Relaxed surfaces of LuBO3 (P63/m)

Miller indices refer to the conventional cell with roughly a = 9.5 Å, c = 9.5 Å. A slab's termination, or an adsorbate's site, needn't be the most stable one. Unless it was free, the lattice is the bulk crystal's, which may come from another functional.

A (0001) slab (24 B, 24 Lu and 72 O atoms), relaxed in r2SCAN:
120
Lattice="9.2448 0 0 -4.6224 8.0062 0 0 0 34.0055" pbc="T T F"
O 5.359 1.487 7.434
O 3.231 2.622 7.434
B 4.622 2.669 7.423
O 5.278 3.897 7.434
Lu 6.598 0.093 8.283
Lu 1.404 2.246 8.283
Lu 5.865 5.667 8.283
O -0.8 1.525 8.642
O 3.701 6.551 8.642
O -2.901 7.936 8.642
O 0.754 4.155 9.433
O -1.401 5.276 9.433
B 0 5.337 9.389
O 0.647 6.581 9.433
B 1.943 0.299 9.94
B 8.015 1.533 9.94
B 3.91 6.174 9.94
O 6.78 0.916 10.186
O 2.025 1.676 10.186
O 5.062 5.414 10.186
O -0.612 2.016 11.048
O 3.182 6.468 11.048
O -2.57 7.528 11.048
Lu 1.168 3.195 11.469
Lu -2.44 5.398 11.469
Lu 1.272 7.42 11.469
B 4.622 2.669 11.708
O 4.69 1.292 11.796
O 3.397 3.299 11.796
O 5.781 3.415 11.796
O -0.776 4.217 12.51
O 1.358 5.226 12.51
O -0.582 6.569 12.51
B 0 5.337 12.644
Lu 2.896 0.551 12.857
Lu 7.32 2.232 12.857
Lu 3.652 5.223 12.857
O 6.938 0.131 13.352
O 1.267 1.932 13.352
O 5.662 5.943 13.352
O 4.032 1.437 14.533
B 4.622 2.669 14.517
O 5.985 2.773 14.533
O 3.851 3.796 14.533
B 0.657 2.013 14.6
O -0.68 2.291 14.631
O 2.979 6.271 14.631
B -3.208 6.431 14.6
O -2.298 7.45 14.631
B 2.551 7.568 14.6
O 7.009 0.205 15.806
O 1.295 1.834 15.806
O 5.563 5.967 15.806
Lu 3.099 0.625 16.3
Lu 7.155 2.371 16.3
Lu 3.614 5.01 16.3
B 0 5.337 16.566
O -0.888 4.293 16.677
O 1.348 5.091 16.677
O -0.46 6.629 16.677
O 5.083 1.378 17.329
O 3.274 2.915 17.329
O 5.51 3.713 17.329
B 4.622 2.669 17.44
Lu 1.008 2.996 17.706
Lu -2.532 5.635 17.706
Lu 1.524 7.382 17.706
O -0.941 2.039 18.199
O 3.327 6.172 18.199
O -2.386 7.802 18.199
B 2.071 0.438 19.405
O 6.921 0.556 19.375
B 7.83 1.575 19.405
O 1.644 1.735 19.375
O 5.303 5.715 19.375
B 3.966 5.994 19.405
O 0.772 4.21 19.473
O -1.362 5.233 19.473
B 0 5.337 19.489
O 0.591 6.569 19.473
O -1.039 2.063 20.653
O 3.355 6.074 20.653
O -2.316 7.875 20.653
Lu 0.971 2.783 21.149
Lu -2.697 5.774 21.149
Lu 1.727 7.455 21.149
B 4.622 2.669 21.361
O 5.205 1.437 21.496
O 3.264 2.78 21.496
O 5.398 3.789 21.496
O -1.159 4.591 22.209
O 1.226 4.707 22.209
O -0.067 6.714 22.209
B 0 5.337 22.298
Lu 3.351 0.586 22.536
Lu 7.062 2.609 22.536
Lu 3.455 4.812 22.536
O 7.193 0.478 22.958
O 1.44 1.538 22.958
O 5.234 5.99 22.958
O -0.439 2.592 23.819
O 2.597 6.33 23.819
O -2.158 7.091 23.819
B 0.713 1.832 24.066
B -3.392 6.473 24.066
B 2.68 7.708 24.066
O 3.975 1.425 24.572
B 4.622 2.669 24.616
O 6.023 2.73 24.572
O 3.869 3.851 24.572
O 7.524 0.07 25.364
O 0.921 1.456 25.364
O 5.422 6.481 25.364
Lu -1.243 2.339 25.723
Lu 3.218 5.76 25.723
Lu -1.975 7.913 25.723
O -0.656 4.109 26.571
B 0 5.337 26.583
O 1.392 5.384 26.571
O -0.736 6.519 26.571

A (0001) slab (24 B, 24 Lu and 72 O atoms), relaxed in r2SCAN:
120
Lattice="9.2448 0 0 -4.6224 8.0062 0 0 0 35.4467" pbc="T T F"
B 4.622 2.669 7.646
O 4.975 1.342 7.767
O 3.297 3.026 7.767
O 5.595 3.638 7.767
Lu 2.933 0.9 8.75
Lu 6.999 2.09 8.75
Lu 3.935 5.017 8.75
O 7.216 0.111 9.23
O 1.11 1.701 9.23
O 5.541 6.194 9.23
O -0.774 2.5 10.348
O 2.844 6.085 10.348
O -2.07 7.427 10.348
B 0.507 1.983 10.405
B -3.159 6.575 10.405
B 2.652 7.454 10.405
O 3.909 1.522 10.476
O 5.972 2.624 10.476
B 4.622 2.669 10.485
O 3.986 3.86 10.476
O 7.17 0.041 11.676
O 1.073 1.776 11.676
O 5.624 6.189 11.676
Lu 2.982 0.532 12.166
Lu 7.293 2.316 12.166
Lu 3.592 5.158 12.166
B 0 5.337 12.473
O -0.86 4.269 12.59
O 1.355 5.127 12.59
O -0.495 6.616 12.59
O 5.03 1.355 13.111
O 3.28 2.973 13.111
O 5.557 3.679 13.111
B 4.622 2.669 13.212
Lu 1.055 2.975 13.57
Lu -2.573 5.605 13.57
Lu 1.518 7.432 13.57
O -0.895 1.948 14.083
O 3.383 6.257 14.083
O -2.488 7.807 14.083
B 1.998 0.44 15.301
O 6.84 0.598 15.287
B 7.865 1.511 15.301
O 1.721 1.784 15.287
O 0.807 4.242 15.304
O -1.352 5.186 15.304
B 0 5.337 15.305
O 5.307 5.624 15.287
B 4.004 6.056 15.301
O 0.545 6.584 15.304
O -0.914 1.942 16.531
O 3.398 6.244 16.531
O -2.484 7.827 16.531
Lu 1.039 2.945 17.018
Lu -2.592 5.634 17.018
Lu 1.553 7.433 17.018
B 4.622 2.669 17.319
O 5.081 1.376 17.429
O 3.273 2.918 17.429
O 5.513 3.712 17.429
O -0.891 4.294 18.018
O 1.349 5.088 18.018
O -0.458 6.631 18.018
B 0 5.337 18.127
Lu 3.069 0.573 18.429
Lu 7.214 2.372 18.429
Lu 3.584 5.062 18.429
O 7.106 0.18 18.916
O 1.225 1.762 18.916
O 5.536 6.065 18.916
O 4.077 1.422 20.143
B 0.618 1.951 20.146
B 4.622 2.669 20.142
O 5.974 2.82 20.143
O 3.815 3.764 20.143
B -3.242 6.495 20.146
B 2.624 7.566 20.146
O -0.685 2.382 20.16
O 2.902 6.222 20.16
O -2.217 7.408 20.16
O 7.111 0.199 21.363
O 1.239 1.749 21.363
O 5.517 6.059 21.363
Lu 3.104 0.574 21.876
Lu 7.196 2.401 21.876
Lu 3.567 5.031 21.876
B 0 5.337 22.234
O -0.934 4.327 22.336
O 1.342 5.034 22.336
O -0.408 6.652 22.336
O 5.118 1.39 22.857
O 3.267 2.879 22.857
O 5.482 3.737 22.857
B 4.622 2.669 22.974
Lu 1.03 2.848 23.281
Lu -2.671 5.69 23.281
Lu 1.641 7.474 23.281
O -1.002 1.818 23.77
O 3.549 6.23 23.77
O -2.547 7.965 23.77
B 1.971 0.552 25.041
B 7.781 1.431 25.041
O 0.636 4.146 24.97
B 0 5.337 24.962
O -1.35 5.382 24.97
B 4.115 6.023 25.041
O 0.714 6.484 24.97
O 6.692 0.58 25.098
O 1.778 1.921 25.098
O 5.397 5.506 25.098
O -0.918 1.812 26.217
O 3.512 6.305 26.217
O -2.594 7.895 26.217
Lu 0.687 2.989 26.697
Lu -2.377 5.916 26.697
Lu 1.69 7.107 26.697
O -0.972 4.368 27.68
O 1.325 4.98 27.68
O -0.353 6.664 27.68
B 0 5.337 27.801

A (10-11) slab (24 B, 24 Lu and 72 O atoms), relaxed in r2SCAN:
120
Lattice="9.2448 0 0 4.6224 12.5677 0 0 0 27.5304" pbc="T T F"
O 10.086 4.182 7.692
O 4.901 1.027 8.214
O 7.812 3.442 8.292
B 3.602 1.552 8.439
O 3.59 2.931 8.412
B 9.185 3.503 8.379
O 9.923 9.525 8.421
O 4.341 10.126 8.411
Lu 5.766 3.212 8.494
O 11.535 12.312 8.502
O 2.505 0.798 8.688
Lu 6.233 11.305 8.732
B 6.096 0.65 8.954
O 8.266 6.759 9.232
Lu 2.216 4.398 9.348
B 4.759 9.166 9.291
Lu 11.456 10.397 9.387
O 6.132 9.088 9.518
O 9.679 2.896 9.605
Lu 8.482 8.81 9.608
O 6.375 1.628 9.955
B 9.065 6.061 10.022
O 10.459 6.156 9.994
O 7.835 10.983 10.031
O 5.861 4.392 10.168
O 3.882 5.687 10.155
O 3.88 8.577 10.17
O 5.146 12.205 10.214
B 5.146 5.483 10.661
O 9.977 11.697 10.706
B 8.63 11.877 10.696
Lu 1.55 1.444 10.795
Lu 7.78 3.304 10.798
O 8.579 5.225 11.035
O 10.117 8.682 11.207
B 4.561 11.38 11.17
O 2.415 3.403 11.341
O 12.473 11.322 11.273
O 3.467 0.4 11.372
Lu 11.839 7.12 11.364
O 5.681 6.315 11.619
Lu 5.653 8.505 11.843
O 8.695 1.63 11.949
O 7.881 8.157 11.866
Lu 6.596 0.315 12.023
O 5.399 10.671 11.972
B 9.249 8.077 12.082
B 2.668 3.998 12.572
O 7.018 3.884 12.746
O 2.548 5.349 12.794
Lu 7.656 5.973 12.887
O 3.679 8.311 12.919
B 9.213 0.955 13.037
O 5.576 2.042 13.013
O 9.689 7.144 12.978
O 1.334 0.773 13.1
Lu 3.615 1.091 13.466
B 6.032 3.269 13.477
O 3.015 3.166 13.607
O 10.113 11.984 13.71
O 8.376 0.218 13.821
O 6.23 9.035 13.924
B 12.458 8.933 14.053
Lu 5.63 11.111 14.065
O 7.91 11.429 14.431
O 12.913 10.16 14.517
B 9.276 11.246 14.493
O 5.566 3.891 14.612
O 8.8 5.058 14.553
Lu 10.834 6.228 14.643
O 6.696 6.853 14.737
O 11.472 8.318 14.785
B 6.577 8.204 14.959
B 9.24 4.125 15.448
Lu 11.893 11.887 15.508
O 3.846 1.531 15.559
O 9.794 10.572 15.581
Lu 3.591 3.697 15.687
O 10.608 4.045 15.664
O 3.564 5.887 15.912
Lu 6.651 5.081 16.166
O 6.83 8.799 16.189
O 5.777 11.802 16.158
O 6.016 0.88 16.258
O 8.373 3.52 16.323
B 4.684 0.822 16.361
O 9.911 6.976 16.495
Lu 10.71 8.897 16.732
Lu 7.695 10.758 16.735
B 0.614 0.325 16.835
O 8.512 0.505 16.825
B 4.099 6.719 16.87
O 8.721 12.564 17.316
O 5.364 3.624 17.361
O 5.363 6.515 17.375
O 3.384 7.809 17.362
O 1.41 1.219 17.5
O 8.031 6.046 17.536
B 9.424 6.14 17.508
O 12.114 10.573 17.576
Lu 10.007 3.392 17.922
O 8.811 9.306 17.925
O 3.113 3.113 18.012
Lu 7.034 1.805 18.144
B 4.486 3.036 18.24
Lu 7.028 7.804 18.183
O 10.223 5.442 18.299
B 12.393 11.551 18.576
Lu 3.012 0.897 18.798
O 6.74 11.404 18.842
Lu 3.479 8.99 19.037
O 11.577 12.457 19.028
O 4.903 2.076 19.119
O 8.566 2.677 19.109
O 5.655 9.271 19.119
B 5.643 10.65 19.091
B 9.304 8.698 19.152
O 10.677 8.759 19.239
O 4.344 11.175 19.317
O 8.404 8.019 19.838

A (20-21) slab (36 B, 36 Lu and 108 O atoms), relaxed in r2SCAN with the first 76 atoms held:
180
Lattice="9.2448 0 0 4.6224 20.9641 0 0 0 27.5942" pbc="T T F"
O 8.779 5.651 11.488
O 6.995 7.917 11.548
B 3.243 13.188 11.474
O 3.702 14.492 11.526
B 9.245 2.638 11.639
O 12.983 20.682 11.567
O 7.893 2.578 11.786
Lu 11.822 16.399 11.875
Lu 6.667 4.345 12.019
O 10.596 18.167 12.109
O 5.507 0.063 12.328
O 11.494 12.828 12.347
B 9.245 18.106 12.256
O 5.542 6.252 12.368
B 6.002 7.556 12.42
O 9.71 15.094 12.407
B 6.622 12.778 12.467
O 0.813 2.222 12.647
O 6.782 11.408 12.575
O 5.862 16.634 12.611
O 13.173 17.981 12.56
B 9.245 5.261 12.723
O 2.944 7.458 12.659
Lu 10.794 10.794 12.757
O 1.35 5.066 12.904
B 5.242 17.832 12.919
Lu 3.594 5.413 13.095
O 8.779 9.564 13.105
O 7.894 20.719 13.073
Lu 1.028 0.136 13.183
Lu 11.822 19.584 13.192
O 5.542 8.517 13.304
B 9.245 20.729 13.339
O 8.707 17.629 13.411
O 6.782 13.672 13.511
Lu 7.696 15.719 13.522
O 5.862 18.899 13.547
O 8.36 4.758 13.649
O 5.507 3.976 13.945
O 3.383 10.799 14.048
Lu 10.794 13.979 14.073
O 11.708 16.025 14.084
O 9.783 12.069 14.184
O 8.325 0.217 14.29
B 9.245 8.969 14.255
Lu 3.594 8.598 14.411
Lu 6.667 10.114 14.403
Lu 1.028 3.321 14.499
O 10.595 8.979 14.521
O 9.71 20.134 14.489
O 3.272 3.668 14.69
B 4.002 11.866 14.675
Lu 7.696 18.904 14.838
O 1.679 1.276 14.935
B 4.622 3.473 14.872
O 3.809 6.512 14.947
O 5.317 11.717 15.034
O 3.383 13.064 14.983
O 11.708 18.29 15.019
B 11.868 16.92 15.127
B 7.865 1.177 15.174
O 8.325 2.482 15.226
O 8.779 14.604 15.187
O 6.995 16.87 15.247
O 8.36 8.671 15.266
B 9.245 11.591 15.339
O 7.893 11.531 15.485
Lu 7.2 4.388 15.575
Lu 6.667 13.299 15.719
O 5.974 6.156 15.809
O 6.872 0.817 16.047
B 4.622 6.096 15.955
O 5.507 9.016 16.028
O 5.088 3.083 16.106
O 5.542 15.205 16.068
B 6.002 16.51 16.12
O 3.226 5.647 7.283
B 2.67 4.589 7.661
O 2.085 3.591 8.161
O 9.055 19.043 8.281
Lu 3.401 7.526 8.444
O 10.841 8.665 8.504
O 4.084 9.621 8.467
O 3.079 0.047 8.62
B 8.936 20.352 8.602
O 10.191 11.948 8.679
O 5.546 7.844 8.903
O 5.676 14.301 8.923
O 9.702 6.559 8.99
B 9.754 7.972 8.999
B 5.282 9.201 9.065
O 6.284 17.618 9.145
Lu 1.617 1.627 9.19
O 5.284 0.016 9.432
Lu 8.489 17.411 9.439
O 8.811 0.696 9.467
O 8.691 8.618 9.546
Lu 2.388 10.653 9.488
Lu 5.812 12.354 9.474
B 5.079 17.422 9.462
B 9.267 11.723 9.618
O 7.916 11.811 9.597
Lu 7.367 6.73 9.789
O 5.986 10.073 9.791
O 6.638 4.887 10.015
O 4.02 16.974 9.968
O 10.081 16.119 10.283
O 2.796 7.015 10.393
O 9.831 3.125 10.472
Lu 1.381 5.157 10.452
O 3.665 12.257 10.503
B 9.238 0.027 10.57
O 3.184 1.947 10.587
Lu 6.686 1.117 10.689
Lu 5.668 15.218 10.725
O 9.773 11.053 10.818
Lu 8.207 20.784 10.891
O 5.976 20.911 10.858
B 3.967 3 11.012
Lu 7.78 9.964 11.036
O 7.877 15.685 11.008
O 3.401 4.242 11.202
B 9.234 15.519 11.187
O 8.464 18.582 11.194
O 5.284 2.718 11.267
O 2.555 9.306 11.267
O 6.244 13.288 11.282
B 2.764 7.966 11.422
B 1.859 0.768 16.173
O 8.583 6.016 16.327
O 12.246 16.41 16.312
O 6.69 20.391 16.327
O 1.221 4.492 16.392
O 10.026 11.116 16.4
B 9.255 14.179 16.407
B 9.9 5.734 16.582
O 10.612 14.013 16.586
Lu 10.71 19.734 16.558
O 3.268 8.787 16.737
Lu 10.282 8.914 16.703
O 8.717 18.645 16.776
Lu 7.181 7.617 16.905
Lu 3.577 14.48 16.869
O 10.684 6.787 17.007
B 4.629 8.707 17.024
Lu 3.242 3.577 17.142
O 4.036 5.609 17.122
O 5.579 17.441 17.091
O 1.827 1.718 17.201
O 8.408 13.579 17.311
O 7.229 3.847 17.58
O 5.225 12.724 17.627
Lu 6.5 2.004 17.805
O 12.504 19.625 17.803
O 5.176 0.115 18.049
O 10.574 17.887 17.997
B 9.223 17.975 17.976
O 5.056 8.038 18.127
B 4.165 12.276 18.132
Lu 12.678 17.344 18.12
Lu 6.857 19.045 18.106
O 8.583 8.718 18.162
Lu 10.001 12.287 18.156
Lu 3.005 7.106 18.404
O 2.96 12.08 18.449
B 13.207 20.497 18.529
B 4.113 0.762 18.595
O 4.165 2.175 18.604
O 8.321 0.89 18.692
O 3.569 15.397 18.672
O 8.299 17.75 18.916
O 10.788 8.686 18.974
B 9.554 9.346 18.992
O 3.026 0.069 19.09
Lu 1.221 1.208 19.15
O 5.161 20.077 19.127
O 9.435 10.654 19.313
O 2.538 5.143 19.433
B 1.952 4.145 19.933
O 1.397 3.086 20.311

A (10-12) slab (36 B, 36 Lu and 108 O atoms), relaxed in r2SCAN with the first 70 atoms held:
180
Lattice="9.2448 0 0 0 18.7149 0 0 0 28.9287" pbc="T T F"
O 0.466 15.709 11.939
Lu 6.172 4.151 12.098
O 5.436 0.544 12.266
O 8.005 2.874 12.289
O 5.542 12.073 12.384
O 3.702 16.671 12.4
O 1.24 7.155 12.496
O 3.809 9.485 12.518
Lu 3.073 5.878 12.686
O 8.779 13.035 12.845
Lu 2.045 2.627 13.02
O 5.974 8.688 13.001
B 4.622 8.552 13.083
O 7.085 5.792 13.321
O 8.551 8.27 13.254
Lu 3.594 11.482 13.324
Lu 1.549 14.232 13.294
O 4.157 3.993 13.366
B 0 11.873 13.418
B 0.62 7.937 13.455
O 6.782 14.834 13.512
O 6.301 17.141 13.548
O 1.35 11.724 13.638
O 4.084 7.482 13.73
B 3.243 16.92 13.682
B 4.622 2.947 14.129
O 8.36 11.034 14.056
O 5.973 2.682 14.16
Lu 6.667 12.708 14.216
B 6.622 16.001 14.237
O 2.25 16.112 14.17
O 3.383 13.47 14.336
Lu 5.651 0.331 14.409
O 0.885 1.187 14.352
O 0.92 3.955 14.432
Lu 8.216 2.848 14.52
O 3.702 17.939 14.497
O 3.738 1.992 14.577
O 1.24 8.424 14.592
B 7.245 5.893 14.691
Lu 7.2 9.186 14.713
B 0 0.233 14.799
O 7.894 0.497 14.769
O 2.373 5.782 14.759
O 5.507 10.86 14.873
B 1.379 4.974 15.247
O 0.538 14.412 15.199
O 3.272 10.17 15.291
O 7.566 4.753 15.381
O 7.085 7.06 15.417
B 4.622 10.021 15.511
B 4.002 13.957 15.474
Lu 3.073 7.662 15.635
Lu 1.028 10.412 15.605
O 6.782 16.102 15.608
O 0.466 17.901 15.562
O 5.317 13.624 15.675
B 0 13.342 15.846
Lu 2.578 0.552 15.909
O 7.893 13.207 15.928
O 5.088 8.859 16.084
Lu 1.549 16.016 16.242
O 0.813 12.409 16.411
O 3.383 14.739 16.433
O 0.92 5.223 16.529
O 8.325 9.821 16.545
O 5.862 0.305 16.64
O 8.432 2.635 16.663
Lu 7.696 17.743 16.831
O 4.157 6.185 16.989
Lu 3.201 14.149 8.043
O 6.198 0.874 8.203
O 8.154 4.317 8.445
O 8.646 16.472 8.373
O 5.458 13.887 8.504
O 1.445 15.248 8.661
B 0.017 15.313 8.715
B 5.195 0.14 8.852
O 3.873 0.357 8.944
Lu 7.439 12.311 8.922
O 8.872 10.843 9.029
Lu 6.77 2.805 9.095
O 2.749 12.647 9.217
O 8.576 14.219 9.244
Lu 7.833 18.202 9.256
O 4.037 15.535 9.354
O 2.038 3.061 9.469
B 7.857 5.123 9.496
O 1.84 5.45 9.528
B 5.267 14.832 9.481
O 1.572 9.412 9.596
O 5.786 17.789 9.558
B 0.197 9.77 9.684
Lu 2.158 1.148 9.999
O 8.39 6.26 10.045
B 1.968 4.265 10.133
O 5.524 11.147 10.079
O 8.132 1.539 10.19
O 6.73 4.635 10.189
Lu 1.108 7.257 10.269
O 5.462 8.096 10.276
O 8.688 8.882 10.43
Lu 3.69 9.693 10.378
B 2.661 12.687 10.584
O 5.983 15.127 10.585
Lu 2.389 15.972 10.637
O 0.939 17.658 10.611
B 4.603 7.134 10.734
O 3.265 7.474 10.708
O 5.378 2.459 10.827
O 7.2 12.565 10.887
B 6.01 11.862 11.128
O 7.925 17.077 11.183
O 2.88 11.559 11.287
O 2.408 13.889 11.259
B 0.028 16.904 11.319
B 8.683 2.042 11.4
B 4.748 1.492 11.55
O 4.985 6.053 11.484
Lu 7.269 7.588 11.537
Lu 7.82 14.502 11.517
O 0.708 1.644 11.641
O 2.069 4.245 11.566
Lu 5.634 17.137 11.59
O 3.372 1.457 11.665
O 3.914 1.535 17.288
O 1.25 1.722 17.263
Lu 8.233 4.757 17.338
B 9.119 1.687 17.379
Lu 6.047 7.392 17.411
Lu 6.599 14.306 17.392
O 8.882 15.841 17.445
O 2.553 17.649 17.363
B 5.184 1.137 17.528
B 4.594 4.99 17.61
O 1.742 10.335 17.642
O 5.942 4.817 17.745
O 2.214 8.005 17.67
B 7.857 10.032 17.8
O 6.668 9.329 18.042
O 8.489 0.72 18.102
O 1.357 14.42 18.221
B 0.02 14.76 18.194
O 3.683 4.236 18.317
Lu 2.234 5.922 18.292
O 7.884 6.767 18.344
B 1.961 9.207 18.344
O 5.179 13.013 18.499
Lu 0.933 12.201 18.551
O 5.735 1.64 18.739
O 8.405 13.798 18.653
Lu 3.514 14.637 18.66
O 7.137 17.259 18.739
O 8.343 10.747 18.849
B 2.654 17.629 18.796
Lu 2.464 2.031 18.929
O 5.477 15.634 18.884
B 4.426 12.124 19.244
O 3.051 12.482 19.333
O 8.081 4.105 19.371
B 8.6 7.062 19.448
O 2.783 16.444 19.4
B 6.01 16.771 19.433
O 2.585 0.118 19.459
O 0.586 6.359 19.575
Lu 6.034 3.693 19.673
O 5.291 7.675 19.685
O 1.873 9.247 19.712
Lu 7.097 0.374 19.834
O 4.995 11.051 19.9
O 0.749 2.823 19.985
Lu 6.428 9.583 20.007
B 8.672 3.039 20.077
B 4.605 6.581 20.214
O 3.177 6.646 20.268
O 8.409 8.007 20.425
O 5.713 17.577 20.484
O 5.221 5.422 20.556
O 7.669 2.305 20.725
Lu 1.422 7.745 20.886
